Relaxed structures from a DFT study of these cases:
- the reaction Zr(HCOO)* + F* + HCOOH(g) → Zr(HCOO)2* + HF(g) at a top Zr atom (originally bonded to already come out onto the surface, 6.4 Å from its site, and has 6 F) on fluorinated monoclinic ZrO2(-111), with 18.0 F per nm²
- the reaction Zr(HCOO)2* + 2 F* → Zr vacancy + ZrF2(HCOO)2(g) at a top Zr atom (originally bonded to already come out onto the surface, 6.4 Å from its site, and has 6 F) on fluorinated monoclinic ZrO2(-111), with 18.0 F per nm²
- the reaction Zr* + 4 F* → Zr vacancy + ZrF4(g) at a top Zr atom (originally bonded to already come out onto the surface, 6.4 Å from its site, and has 6 F) on fluorinated monoclinic ZrO2(-111), with 18.0 F per nm²
- the reaction Zr* + 4 F* + 2 HCOOH(g) → Zr vacancy + ZrF2(HCOO)2(g) + 2 HF(g) at a top Zr atom (originally bonded to already come out onto the surface, 6.4 Å from its site, and has 6 F) on fluorinated monoclinic ZrO2(-111), with 18.0 F per nm²
- a top Zr atom (originally bonded to already come out onto the surface, 6.4 Å from its site, and has 6 F) carrying 1 HCOO (the surface has 1 F fewer) on fluorinated monoclinic ZrO2(-111), with 18.0 F per nm²
- a top Zr atom (originally bonded to already come out onto the surface, 6.4 Å from its site, and has 6 F) carrying 2 HCOO (the surface has 2 F fewer) on fluorinated monoclinic ZrO2(-111), with 18.0 F per nm²

They can include metastable forms and reference structures, such as a clean host or a free molecule. Learned potentials proposed many of the starting structures, and made any amorphous part.

A slab (C2F46H2O52Zr36), relaxed in r2SCAN+rVV10 with the first 48 atoms held:
138
Lattice="11.9703 0 0 -4.9808 11.1149 0 0 0 30" pbc="T T F"
F 9.416 1.998 6.005
F 3.769 5.708 6.004
F -1.879 9.416 6
F 6.556 1.361 6.582
F 0.907 5.067 6.582
F 7.224 8.771 6.582
F 2.499 2.951 6.812
F 8.819 6.657 6.812
F 3.168 10.36 6.813
F -0.054 2.424 6.918
F 6.268 6.127 6.92
F 0.618 9.832 6.919
F 1.662 0.015 7.116
F 7.983 3.722 7.116
F 2.332 7.427 7.116
F 10.669 0.321 7.457
F 5.018 4.027 7.457
F -0.633 7.733 7.457
Zr 9.733 2.516 7.792
Zr 4.082 6.221 7.793
Zr -1.568 9.925 7.79
O 4.276 0.652 7.855
O -1.375 4.358 7.854
O 4.945 8.062 7.856
Zr 6.382 0.217 8.083
Zr 0.73 3.923 8.081
Zr 7.05 7.628 8.082
Zr 3.832 2.529 8.253
Zr -1.818 6.235 8.253
Zr 4.502 9.94 8.254
F 8.421 0.907 8.529
F 2.77 4.612 8.528
F -2.88 8.319 8.529
Zr 0.496 0.382 8.725
Zr 6.815 4.087 8.724
Zr 1.165 7.793 8.724
F 1.828 2.098 8.913
F 8.149 5.802 8.914
F 2.499 9.507 8.915
O 5.924 2.207 8.965
O 0.273 5.912 8.964
O 6.593 9.617 8.966
O -0.662 2.122 9.224
O 5.658 5.827 9.225
O 0.008 9.533 9.225
O 8.57 3.279 9.473
O 2.92 6.984 9.473
O -2.73 10.69 9.473
O 3.837 2.971 10.227
O -1.81 6.645 10.196
O 4.528 10.398 10.184
O 6.637 0.254 10.509
O 0.993 3.872 10.55
O 7.368 7.632 10.534
O 0.242 0.311 10.85
O 6.557 4.007 10.828
O 0.882 7.711 10.821
Zr 5.538 2.035 11.148
Zr -0.069 5.721 11.139
Zr 6.216 9.416 11.124
O 4.939 7.854 11.211
O 4.239 0.474 11.349
Zr 0.388 9.764 11.313
Zr -0.278 2.368 11.402
O -1.398 4.143 11.376
Zr 6.069 6.074 11.361
Zr 8.609 3.521 11.462
Zr 2.965 7.228 11.535
Zr -2.7 10.953 11.535
O 9.738 1.731 11.571
O 4.134 5.433 11.625
O -1.597 9.152 11.55
Zr 8.413 0.16 11.729
Zr 2.79 3.902 11.836
Zr -2.829 7.556 11.761
O 2.433 9.319 11.987
O 8.153 5.558 12.104
O 1.765 1.898 12.179
O 1.714 5.66 12.2
O 7.343 1.984 12.347
O -4.004 9.369 12.377
O 4.519 2.949 12.742
O -1.114 6.622 12.669
O 5.106 10.288 12.654
O 6.185 6.527 13.405
O 0.418 9.994 13.372
O -0.225 2.747 13.615
F 8.953 3.66 13.614
O 3.499 7.65 13.578
O -2.37 11.059 13.677
O -3.196 7.46 13.936
O 3.033 11.085 13.879
F 0.024 0.155 13.986
F 6.59 3.882 14.039
O 2.471 3.656 14.07
F 0.86 7.527 14.059
Zr 2.171 9.128 14.109
Zr 7.946 5.592 14.218
F 5.687 1.251 14.328
Zr 1.495 1.766 14.26
F 6.22 8.938 14.627
Zr -3.597 9.482 14.611
Zr 5.007 10.805 14.612
O 9.708 1.647 14.719
Zr 4.597 3.339 14.72
Zr -1.098 7.053 14.704
Zr 7.655 1.944 14.793
F 0.286 5.129 14.799
O 4.201 5.264 14.962
Zr 4.926 7.138 14.989
Zr -0.634 10.755 15.034
O -2.163 5.384 15.1
O -1.62 9.027 15.067
F 3.469 1.652 15.239
Zr -1.302 3.436 15.359
F 3.856 9.273 15.476
Zr 2.157 5.034 15.694
F 1.515 0.21 15.818
F 6.795 6.025 15.782
F 1.127 9.737 15.756
F 0.803 2.912 15.912
F 2.592 6.962 15.907
F 8.53 3.445 15.969
F 6.022 2.813 16.092
F 7.737 0.788 16.319
F 8.032 8.71 16.327
F -0.23 7.112 16.442
O 5.798 11.011 16.55
F 3.336 3.664 16.581
F 5.045 7.475 16.862
F -0.645 11.086 16.907
O 10.675 2.067 17.113
O -0.919 4.523 17.227
C 10.725 0.851 17.382
O 1.232 5.052 17.538
C 0.01 4.996 17.897
H 10.729 0.569 18.441
H -0.217 5.394 18.892

A slab (C2F46H2O52Zr36), relaxed in r2SCAN+rVV10 with the first 48 atoms held:
138
Lattice="11.9703 0 0 -4.9808 11.1149 0 0 0 30" pbc="T T F"
F 9.416 1.998 6.005
F 3.769 5.708 6.004
F -1.879 9.416 6
F 6.556 1.361 6.582
F 0.907 5.067 6.582
F 7.224 8.771 6.582
F 2.499 2.951 6.812
F 8.819 6.657 6.812
F 3.168 10.36 6.813
F -0.054 2.424 6.918
F 6.268 6.127 6.92
F 0.618 9.832 6.919
F 1.662 0.015 7.116
F 7.983 3.722 7.116
F 2.332 7.427 7.116
F 10.669 0.321 7.457
F 5.018 4.027 7.457
F -0.633 7.733 7.457
Zr 9.733 2.516 7.792
Zr 4.082 6.221 7.793
Zr -1.568 9.925 7.79
O 4.276 0.652 7.855
O -1.375 4.358 7.854
O 4.945 8.062 7.856
Zr 6.382 0.217 8.083
Zr 0.73 3.923 8.081
Zr 7.05 7.628 8.082
Zr 3.832 2.529 8.253
Zr -1.818 6.235 8.253
Zr 4.502 9.94 8.254
F 8.421 0.907 8.529
F 2.77 4.612 8.528
F -2.88 8.319 8.529
Zr 0.496 0.382 8.725
Zr 6.815 4.087 8.724
Zr 1.165 7.793 8.724
F 1.828 2.098 8.913
F 8.149 5.802 8.914
F 2.499 9.507 8.915
O 5.924 2.207 8.965
O 0.273 5.912 8.964
O 6.593 9.617 8.966
O -0.662 2.122 9.224
O 5.658 5.827 9.225
O 0.008 9.533 9.225
O 8.57 3.279 9.473
O 2.92 6.984 9.473
O -2.73 10.69 9.473
O 3.855 2.969 10.177
O -1.802 6.679 10.195
O 4.508 10.382 10.241
O 6.649 0.175 10.524
O 1.022 3.933 10.507
O 7.338 7.667 10.569
O 0.237 0.301 10.85
O 6.542 4.021 10.809
O 0.903 7.708 10.835
Zr 5.591 1.991 11.099
Zr -0.101 5.717 11.118
O -1.385 4.146 11.247
Zr 6.191 9.476 11.206
O 4.249 0.45 11.307
O 4.918 7.886 11.295
Zr 0.395 9.763 11.337
Zr -0.294 2.365 11.368
Zr 6.073 6.077 11.368
Zr 8.594 3.513 11.468
Zr 2.975 7.258 11.514
Zr -2.687 10.958 11.538
O 9.754 1.727 11.581
O 4.109 5.442 11.613
O -1.58 9.147 11.588
Zr 2.795 3.87 11.701
Zr -2.87 7.574 11.77
Zr 8.431 0.183 11.863
O 1.764 1.92 12.087
O 8.139 5.567 12.07
O 2.442 9.286 12.123
O 7.363 1.973 12.168
O 1.69 5.656 12.335
O -3.969 9.422 12.424
O 4.471 2.884 12.611
O -1.167 6.58 12.659
O 5.164 10.396 12.809
O 6.209 6.562 13.39
O 0.43 10.111 13.432
O -0.255 2.652 13.503
F 9.258 3.824 13.503
O 3.344 7.383 13.63
O 2.659 0.094 13.698
F 6.482 4.002 13.743
O 2.503 3.706 13.899
O -3.213 7.426 13.926
F 0.809 7.468 14.03
O 2.959 11.068 14.054
Zr 1.505 1.901 14.177
Zr 7.912 5.48 14.204
Zr 2.194 9.133 14.227
F 5.747 1.462 14.259
F 0.22 0.15 14.387
Zr 4.612 3.401 14.515
F 0.083 5.067 14.495
Zr 2.151 5.732 14.585
Zr -1.202 6.983 14.646
F 6.369 8.887 14.63
Zr -3.505 9.44 14.708
O 4.21 5.309 14.918
O -1.486 8.976 14.896
Zr 5.066 10.908 14.873
O 9.543 1.718 14.988
Zr 5.059 7.164 15.029
Zr -0.621 10.817 15.022
O -2.293 5.43 15.287
F 4.064 9.108 15.281
F 3.466 1.862 15.384
Zr -1.409 3.499 15.36
F 8.127 3.608 15.571
Zr 7.455 1.599 15.664
F 6.77 6.015 15.768
F 2.488 7.347 15.845
F 0.914 9.456 15.785
F 0.434 2.479 15.871
F 5.833 3.06 16.115
F -2.541 10.833 16.093
F 2.018 4.8 16.27
F -3.755 8.487 16.345
F 5.683 0.581 16.445
O -0.251 6.807 16.528
F 6.057 10.722 16.512
F 3.405 11.108 16.462
F 5.084 7.408 16.912
O -0.514 4.646 17.068
O 10.012 2.735 17.348
C -0.174 5.811 17.32
O 7.879 2.116 17.663
C 9.043 2.405 18.064
H 0.235 6.022 18.315
H 9.209 2.36 19.146

A slab (C2F46H2O52Zr36), relaxed in r2SCAN+rVV10 with the first 48 atoms held:
138
Lattice="11.9703 0 0 -4.9808 11.1149 0 0 0 30" pbc="T T F"
F 9.416 1.998 6.005
F 3.769 5.708 6.004
F -1.879 9.416 6
F 6.556 1.361 6.582
F 0.907 5.067 6.582
F 7.224 8.771 6.582
F 2.499 2.951 6.812
F 8.819 6.657 6.812
F 3.168 10.36 6.813
F -0.054 2.424 6.918
F 6.268 6.127 6.92
F 0.618 9.832 6.919
F 1.662 0.015 7.116
F 7.983 3.722 7.116
F 2.332 7.427 7.116
F 10.669 0.321 7.457
F 5.018 4.027 7.457
F -0.633 7.733 7.457
Zr 9.733 2.516 7.792
Zr 4.082 6.221 7.793
Zr -1.568 9.925 7.79
O 4.276 0.652 7.855
O -1.375 4.358 7.854
O 4.945 8.062 7.856
Zr 6.382 0.217 8.083
Zr 0.73 3.923 8.081
Zr 7.05 7.628 8.082
Zr 3.832 2.529 8.253
Zr -1.818 6.235 8.253
Zr 4.502 9.94 8.254
F 8.421 0.907 8.529
F 2.77 4.612 8.528
F -2.88 8.319 8.529
Zr 0.496 0.382 8.725
Zr 6.815 4.087 8.724
Zr 1.165 7.793 8.724
F 1.828 2.098 8.913
F 8.149 5.802 8.914
F 2.499 9.507 8.915
O 5.924 2.207 8.965
O 0.273 5.912 8.964
O 6.593 9.617 8.966
O -0.662 2.122 9.224
O 5.658 5.827 9.225
O 0.008 9.533 9.225
O 8.57 3.279 9.473
O 2.92 6.984 9.473
O -2.73 10.69 9.473
O 3.854 2.976 10.179
O -1.804 6.672 10.197
O 4.515 10.386 10.234
O 6.647 0.188 10.512
O 1.024 3.933 10.511
O 7.334 7.658 10.571
O 6.543 4.026 10.811
O 0.901 7.703 10.832
O 0.238 0.297 10.851
Zr 5.585 1.997 11.099
Zr -0.095 5.713 11.113
Zr 6.192 9.47 11.204
O 4.246 0.449 11.292
O -1.38 4.148 11.254
O 4.917 7.883 11.305
Zr 0.394 9.766 11.321
Zr -0.29 2.361 11.366
Zr 6.068 6.076 11.391
Zr 8.592 3.525 11.468
Zr 2.973 7.249 11.518
Zr -2.684 10.946 11.533
O 9.754 1.738 11.574
O 4.107 5.437 11.611
O -1.576 9.14 11.585
Zr 2.793 3.871 11.717
Zr 8.435 0.2 11.839
Zr -2.879 7.57 11.774
O 1.776 1.91 12.081
O 8.128 5.572 12.094
O 2.453 9.304 12.079
O 7.363 1.986 12.16
O 1.696 5.646 12.343
O -3.967 9.404 12.418
O 4.455 2.878 12.623
O -1.178 6.579 12.653
O 5.167 10.398 12.797
O 6.181 6.546 13.426
O 0.436 10.144 13.411
O -0.258 2.59 13.497
F 9.279 3.85 13.506
O 3.327 7.384 13.625
O 2.678 0.065 13.691
F 6.472 4.014 13.751
F 0.857 7.535 13.815
O 2.473 3.712 13.93
O -3.207 7.412 13.938
O 2.974 11.093 14.018
Zr 1.527 1.862 14.161
Zr 7.919 5.492 14.241
Zr 2.22 9.17 14.158
F 5.763 1.475 14.26
F 0.069 4.973 14.339
F 0.239 0.101 14.352
Zr 4.604 3.406 14.524
Zr 2.066 5.762 14.625
Zr -1.129 6.956 14.618
F 6.365 8.866 14.638
Zr -3.504 9.401 14.723
O -1.459 8.938 14.925
Zr 5.084 10.906 14.855
O 9.544 1.718 14.984
O 4.134 5.286 14.964
Zr -0.612 10.788 15.013
Zr 5.01 7.141 15.081
Zr -1.381 3.469 15.318
O -2.227 5.431 15.335
F 4.058 9.128 15.256
F 3.471 1.842 15.376
F 8.118 3.618 15.548
Zr 7.456 1.604 15.648
F 0.977 9.424 15.744
F 6.728 5.955 15.791
F 0.411 2.304 15.851
F 2.756 7.227 15.907
F 0.345 6.766 15.981
F 5.822 3.051 16.126
F -2.542 10.81 16.085
F 8.383 0.004 16.444
F 5.684 0.551 16.43
O 1.91 4.645 16.42
F -3.754 8.463 16.363
F 6.071 10.737 16.497
F 5.204 7.527 16.931
O -0.246 4.465 16.983
O 9.975 2.827 17.335
C 0.949 4.628 17.258
O 7.864 2.135 17.649
C 9.006 2.497 18.05
H 1.223 4.773 18.311
H 9.149 2.522 19.137

A slab (C2F46H2O52Zr36), relaxed in r2SCAN+rVV10 with the first 48 atoms held:
138
Lattice="11.9703 0 0 -4.9808 11.1149 0 0 0 30" pbc="T T F"
F 9.416 1.998 6.005
F 3.769 5.708 6.004
F -1.879 9.416 6
F 6.556 1.361 6.582
F 0.907 5.067 6.582
F 7.224 8.771 6.582
F 2.499 2.951 6.812
F 8.819 6.657 6.812
F 3.168 10.36 6.813
F -0.054 2.424 6.918
F 6.268 6.127 6.92
F 0.618 9.832 6.919
F 1.662 0.015 7.116
F 7.983 3.722 7.116
F 2.332 7.427 7.116
F 10.669 0.321 7.457
F 5.018 4.027 7.457
F -0.633 7.733 7.457
Zr 9.733 2.516 7.792
Zr 4.082 6.221 7.793
Zr -1.568 9.925 7.79
O 4.276 0.652 7.855
O -1.375 4.358 7.854
O 4.945 8.062 7.856
Zr 6.382 0.217 8.083
Zr 0.73 3.923 8.081
Zr 7.05 7.628 8.082
Zr 3.832 2.529 8.253
Zr -1.818 6.235 8.253
Zr 4.502 9.94 8.254
F 8.421 0.907 8.529
F 2.77 4.612 8.528
F -2.88 8.319 8.529
Zr 0.496 0.382 8.725
Zr 6.815 4.087 8.724
Zr 1.165 7.793 8.724
F 1.828 2.098 8.913
F 8.149 5.802 8.914
F 2.499 9.507 8.915
O 5.924 2.207 8.965
O 0.273 5.912 8.964
O 6.593 9.617 8.966
O -0.662 2.122 9.224
O 5.658 5.827 9.225
O 0.008 9.533 9.225
O 8.57 3.279 9.473
O 2.92 6.984 9.473
O -2.73 10.69 9.473
O 3.851 2.978 10.182
O -1.803 6.671 10.196
O 4.513 10.389 10.24
O 6.646 0.185 10.519
O 1.025 3.921 10.51
O 7.337 7.665 10.566
O 0.241 0.3 10.848
O 6.539 4.027 10.805
O 0.902 7.708 10.836
Zr 5.576 1.998 11.104
Zr -0.084 5.71 11.115
Zr 6.189 9.468 11.205
O 4.244 0.448 11.296
O -1.374 4.142 11.263
O 4.913 7.886 11.294
Zr 0.398 9.767 11.328
Zr -0.288 2.354 11.352
Zr 8.581 3.521 11.446
Zr 6.065 6.083 11.384
Zr 2.966 7.245 11.536
Zr -2.685 10.949 11.537
O 9.752 1.735 11.57
O 4.116 5.439 11.627
O -1.576 9.144 11.59
Zr 2.792 3.877 11.734
Zr -2.873 7.571 11.766
Zr 8.434 0.197 11.852
O 1.773 1.915 12.101
O 8.125 5.576 12.08
O 2.451 9.306 12.1
O 7.363 1.985 12.153
O 1.693 5.645 12.329
O -3.973 9.411 12.423
O 4.449 2.865 12.632
O -1.165 6.579 12.653
O 5.184 10.41 12.812
F 9.257 3.821 13.448
O 6.198 6.611 13.414
O 0.448 10.157 13.423
O -0.274 2.523 13.509
O 3.342 7.413 13.637
O 2.661 0.055 13.694
F 6.417 4.088 13.683
O 2.483 3.703 13.947
O -3.2 7.417 13.922
F 0.858 7.512 13.899
O 2.997 11.09 14.056
Zr 1.548 1.861 14.183
Zr 7.896 5.517 14.215
Zr 2.224 9.159 14.188
F 5.833 1.52 14.281
F 0.066 4.935 14.341
F 0.253 0.12 14.458
Zr 4.618 3.421 14.532
Zr -1.13 6.953 14.62
F 6.361 8.913 14.678
Zr -3.486 9.399 14.709
Zr 2.049 5.738 14.754
O -1.443 8.93 14.894
Zr 5.084 10.893 14.874
O 4.155 5.308 14.971
Zr -0.604 10.786 15.027
O 9.53 1.712 15.071
Zr -1.436 3.454 15.13
Zr 5.01 7.158 15.067
F 3.529 1.798 15.309
O -2.243 5.411 15.282
F 4.053 9.146 15.31
F 8.043 3.616 15.43
Zr 7.447 1.6 15.725
F 6.733 5.974 15.78
F 0.956 9.429 15.766
O 0.389 2.586 15.937
F 2.686 7.3 15.914
F 0.248 6.612 16.056
F -2.501 10.758 16.086
F 5.813 3.064 16.167
F -3.733 8.438 16.342
F 1.985 4.702 16.368
F 8.315 0.015 16.535
F 5.685 0.565 16.457
F 6.008 10.8 16.559
F 5.186 7.517 16.923
C 0.896 2.54 17.213
O 10.07 3.394 17.221
O 1.895 1.948 17.469
O 8.13 2.334 17.617
H 0.278 3.094 17.924
C 9.13 3 17.969
H 9.203 3.265 19.03

A slab (C2F46H2O52Zr36), relaxed in r2SCAN+rVV10 with the first 48 atoms held:
138
Lattice="11.9703 0 0 -4.9808 11.1149 0 0 0 30" pbc="T T F"
F 9.416 1.998 6.005
F 3.769 5.708 6.004
F -1.879 9.416 6
F 6.556 1.361 6.582
F 0.907 5.067 6.582
F 7.224 8.771 6.582
F 2.499 2.951 6.812
F 8.819 6.657 6.812
F 3.168 10.36 6.813
F -0.054 2.424 6.918
F 6.268 6.127 6.92
F 0.618 9.832 6.919
F 1.662 0.015 7.116
F 7.983 3.722 7.116
F 2.332 7.427 7.116
F 10.669 0.321 7.457
F 5.018 4.027 7.457
F -0.633 7.733 7.457
Zr 9.733 2.516 7.792
Zr 4.082 6.221 7.793
Zr -1.568 9.925 7.79
O 4.276 0.652 7.855
O -1.375 4.358 7.854
O 4.945 8.062 7.856
Zr 6.382 0.217 8.083
Zr 0.73 3.923 8.081
Zr 7.05 7.628 8.082
Zr 3.832 2.529 8.253
Zr -1.818 6.235 8.253
Zr 4.502 9.94 8.254
F 8.421 0.907 8.529
F 2.77 4.612 8.528
F -2.88 8.319 8.529
Zr 0.496 0.382 8.725
Zr 6.815 4.087 8.724
Zr 1.165 7.793 8.724
F 1.828 2.098 8.913
F 8.149 5.802 8.914
F 2.499 9.507 8.915
O 5.924 2.207 8.965
O 0.273 5.912 8.964
O 6.593 9.617 8.966
O -0.662 2.122 9.224
O 5.658 5.827 9.225
O 0.008 9.533 9.225
O 8.57 3.279 9.473
O 2.92 6.984 9.473
O -2.73 10.69 9.473
O 3.837 2.947 10.214
O -1.809 6.635 10.207
O 4.528 10.402 10.187
O 6.665 0.255 10.546
O 7.327 7.634 10.528
O 1.013 3.928 10.553
O 0.227 0.304 10.824
O 6.548 4.003 10.822
O 0.895 7.7 10.846
Zr 6.22 9.43 11.129
Zr 5.541 2.039 11.16
Zr -0.092 5.733 11.16
O 4.252 0.454 11.305
Zr -0.263 2.353 11.293
Zr 6.024 6.077 11.347
O 4.903 7.876 11.264
Zr 0.386 9.779 11.35
O -1.39 4.155 11.355
Zr 8.613 3.557 11.484
Zr 2.958 7.25 11.539
Zr -2.688 10.955 11.541
O 9.751 1.757 11.592
O 4.067 5.437 11.587
O -1.58 9.14 11.56
Zr 8.441 0.172 11.751
Zr 2.804 3.84 11.831
Zr -2.867 7.575 11.767
O 2.455 9.328 12.034
O 1.76 1.871 12.122
O 8.072 5.579 12.089
O -3.989 9.387 12.34
O 7.369 2.013 12.373
O 1.672 5.674 12.388
O 4.522 2.914 12.707
O -1.153 6.643 12.696
O 5.155 10.32 12.661
F -0.185 2.655 13.381
O 6.021 6.481 13.405
O 0.436 10.047 13.422
F 8.931 3.769 13.65
O 3.257 7.494 13.663
O -2.275 11.106 13.657
O 8.079 0.03 13.9
O -3.246 7.449 13.875
O 2.414 3.68 13.955
Zr 7.623 5.532 14.185
Zr 2.173 9.248 14.151
O 0.198 0.093 14.281
Zr 1.498 1.672 14.264
O 6.57 3.794 14.361
F 0.788 7.521 14.388
F -0.023 5.203 14.505
F 5.652 1.33 14.559
Zr 7.762 2.081 14.644
F 6.216 8.837 14.637
Zr -3.577 9.451 14.636
Zr 5.217 10.872 14.63
Zr 2.028 5.674 14.665
Zr -1.293 6.942 14.708
Zr 4.575 3.408 14.763
O 9.776 1.679 14.888
O 4.103 5.329 14.988
O -1.503 8.914 15.05
Zr 4.836 7.21 15.238
Zr -0.698 10.787 15.19
F 3.324 1.793 15.356
F 3.954 9.339 15.425
F 9.27 5.642 15.454
F 6.624 6.195 15.833
F 1.111 9.724 15.812
F 0.378 2.281 15.903
F 2.731 7.197 15.984
F -2.818 10.914 15.98
F 8.523 3.289 16.214
F 1.758 4.778 16.348
F 8.049 8.58 16.304
O 7.417 0.942 16.392
F 10.698 0.168 16.628
F 5.221 3.111 16.554
O -0.567 6.512 16.713
Zr 10.426 2.34 16.872
F 4.559 0.147 17.008
O -1.095 4.37 17.02
F 5.051 7.671 17.059
C -0.572 5.453 17.393
C 7.712 1.061 17.619
O 8.796 1.514 18.044
H 6.96 0.724 18.339
H -0.104 5.488 18.383
F -0.603 2.07 18.486

A slab (C2F46H2O52Zr36), relaxed in r2SCAN+rVV10 with the first 48 atoms held:
138
Lattice="11.9703 0 0 -4.9808 11.1149 0 0 0 30" pbc="T T F"
F 9.416 1.998 6.005
F 3.769 5.708 6.004
F -1.879 9.416 6
F 6.556 1.361 6.582
F 0.907 5.067 6.582
F 7.224 8.771 6.582
F 2.499 2.951 6.812
F 8.819 6.657 6.812
F 3.168 10.36 6.813
F -0.054 2.424 6.918
F 6.268 6.127 6.92
F 0.618 9.832 6.919
F 1.662 0.015 7.116
F 7.983 3.722 7.116
F 2.332 7.427 7.116
F 10.669 0.321 7.457
F 5.018 4.027 7.457
F -0.633 7.733 7.457
Zr 9.733 2.516 7.792
Zr 4.082 6.221 7.793
Zr -1.568 9.925 7.79
O 4.276 0.652 7.855
O -1.375 4.358 7.854
O 4.945 8.062 7.856
Zr 6.382 0.217 8.083
Zr 0.73 3.923 8.081
Zr 7.05 7.628 8.082
Zr 3.832 2.529 8.253
Zr -1.818 6.235 8.253
Zr 4.502 9.94 8.254
F 8.421 0.907 8.529
F 2.77 4.612 8.528
F -2.88 8.319 8.529
Zr 0.496 0.382 8.725
Zr 6.815 4.087 8.724
Zr 1.165 7.793 8.724
F 1.828 2.098 8.913
F 8.149 5.802 8.914
F 2.499 9.507 8.915
O 5.924 2.207 8.965
O 0.273 5.912 8.964
O 6.593 9.617 8.966
O -0.662 2.122 9.224
O 5.658 5.827 9.225
O 0.008 9.533 9.225
O 8.57 3.279 9.473
O 2.92 6.984 9.473
O -2.73 10.69 9.473
O 3.831 2.96 10.222
O -1.809 6.632 10.203
O 4.528 10.402 10.183
O 6.653 0.273 10.536
O 7.342 7.623 10.521
O 1.008 3.914 10.554
O 0.229 0.304 10.823
O 6.553 4.003 10.823
O 0.888 7.7 10.841
Zr 6.223 9.413 11.11
Zr 5.516 2.053 11.163
Zr -0.065 5.727 11.15
O 4.926 7.863 11.232
O 4.242 0.461 11.304
Zr -0.266 2.349 11.295
O -1.385 4.151 11.369
Zr 6.029 6.063 11.351
Zr 0.384 9.78 11.351
Zr 8.62 3.557 11.478
Zr -2.691 10.953 11.533
O 9.737 1.753 11.588
O 4.085 5.436 11.592
Zr 2.96 7.248 11.553
O -1.583 9.138 11.572
Zr 8.418 0.17 11.73
Zr -2.872 7.566 11.76
Zr 2.787 3.87 11.866
O 2.431 9.346 12.005
O 1.763 1.869 12.136
O 8.091 5.567 12.112
O 1.698 5.673 12.345
O -3.994 9.377 12.335
O 7.355 2.021 12.382
O 5.153 10.32 12.638
O 4.503 2.932 12.733
O -1.172 6.639 12.669
F -0.23 2.555 13.387
O 6.041 6.415 13.422
O 0.453 10.101 13.421
O 3.456 7.669 13.581
F 8.939 3.73 13.669
O -2.278 11.08 13.652
O 8.092 0.037 13.883
O -3.244 7.441 13.896
O 2.34 3.669 14.005
F 0.855 7.52 14.013
Zr 2.199 9.225 14.147
Zr 7.685 5.528 14.22
O 0.196 0.071 14.273
Zr 1.509 1.653 14.258
F -0.074 5.038 14.327
O 6.569 3.802 14.394
F 5.673 1.353 14.576
Zr 7.734 2.073 14.608
Zr -1.191 6.954 14.643
F 6.215 8.811 14.568
Zr -3.565 9.441 14.614
Zr 5.226 10.812 14.573
Zr 4.555 3.452 14.776
O 9.768 1.629 14.967
O 3.976 5.349 15.009
Zr 1.815 5.562 14.976
Zr 4.821 7.185 15.138
O -1.504 8.91 15.057
Zr -0.677 10.78 15.158
F 3.359 1.782 15.318
F 9.443 5.632 15.459
F 3.949 9.379 15.459
F 6.667 6.214 15.828
F 2.626 7.291 15.845
F 1.094 9.664 15.797
F 0.334 2.258 15.908
F -2.846 10.963 15.964
F 0.149 6.59 16.141
F 8.513 3.303 16.191
F 7.967 8.708 16.336
O 7.384 0.962 16.411
F 1.823 4.508 16.537
F 5.162 3.157 16.579
O 5.834 11.015 16.685
Zr 10.373 2.363 16.802
F 4.567 0.13 16.986
F 4.969 7.62 16.989
F -1.155 4.084 17.42
C 7.727 1.046 17.618
C 11.497 0.061 17.756
O 8.842 1.474 18.018
H 7.062 10.324 18.169
O -0.449 1.187 18.296
H 7.006 0.703 18.367
